Relaxed crystal structures

Sr2SnO4 (Cmce), relaxed in HSE06:
{"group": "Cmce", "cell": {"a": 5.714, "b": 12.478, "c": 5.815}, "sites": [["Sr", "8f", 0, 0.1471, 0.486], ["Sn", "4a", 0, 0, 0], ["O", "8e", 0.25, 0.4816, 0.25], ["O", "8f", 0, 0.1625, 0.0513]]}

Ca2SnO4 (Cmce), relaxed in HSE06:
{"group": "Cmce", "cell": {"a": 5.618, "b": 11.774, "c": 5.73}, "sites": [["Ca", "8f", 0, 0.1521, 0.4892], ["Sn", "4a", 0, 0, 0], ["O", "8e", 0.25, 0.4613, 0.25], ["O", "8f", 0, 0.1668, 0.0925]]}

Sr2GeO4 (I4/mmm), relaxed in HSE06:
{"group": "I4/mmm", "cell": {"a": 3.833, "c": 12.316}, "sites": [["Sr", "4e", 0, 0, 0.356], ["Ge", "2a", 0, 0, 0], ["O", "4c", 0, 0.5, 0], ["O", "4e", 0, 0, 0.1533]]}

Sr2PbO4 (Cmce), relaxed in HSE06:
{"group": "Cmce", "cell": {"a": 5.923, "b": 12.396, "c": 6.105}, "sites": [["Sr", "8f", 0, 0.1476, 0.4843], ["Pb", "4a", 0, 0, 0], ["O", "8e", 0.25, 0.4669, 0.25], ["O", "8f", 0, 0.1665, 0.0814]]}
